Relaxed crystal structures

P2ON2F2 (Fdd2), relaxed in r2SCAN:
{"group": "Fdd2", "cell": {"a": 8.799, "b": 16.668, "c": 5.437}, "sites": [["P", "16b", 0.0662, 0.0819, 0], ["O", "8a", 0, 0, 0.1057], ["N", "16b", 0.0615, 0.3577, 0.4382], ["F", "16b", 0.1068, 0.3033, 0.008]]}

P2SI4 (Fdd2), relaxed in r2SCAN:
{"group": "Fdd2", "cell": {"a": 37.058, "b": 13.136, "c": 4.878}, "sites": [["S", "8a", 0, 0, 0], ["P", "16b", 0.0305, 0.0774, 0.6936], ["I", "16b", 0.0888, 0.9824, 0.6758], ["I", "16b", 0.0491, 0.2299, 0.9543]]}

K4BeP2 (Fdd2), relaxed in r2SCAN:
{"group": "Fdd2", "cell": {"a": 33.178, "b": 9.756, "c": 5.423}, "sites": [["Be", "8a", 0, 0, 0], ["P", "16b", 0.0599, 0.0065, -0.0017], ["K", "16b", 0.0311, 0.3367, -0.0024], ["K", "16b", 0.0945, 0.6822, 0.9744]]}

MgSi2P2S2 (Fdd2), relaxed in r2SCAN:
{"group": "Fdd2", "cell": {"a": 50.692, "b": 6.282, "c": 3.624}, "sites": [["Mg", "8a", 0, 0, 0], ["S", "16b", 0.0274, 0.3332, 0], ["Si", "16b", 0.0693, 0.3333, -0.0004], ["P", "16b", 0.0879, 0.6666, -0.0003]]}

CaSi2P2O2 (Fdd2), relaxed in r2SCAN:
{"group": "Fdd2", "cell": {"a": 45.372, "b": 6.126, "c": 3.535}, "sites": [["Ca", "8a", 0, 0, 0], ["O", "16b", 0.0261, 0.3333, 0], ["Si", "16b", 0.0624, 0.3333, -0.0002], ["P", "16b", 0.0838, 0.6666, -0.0001]]}
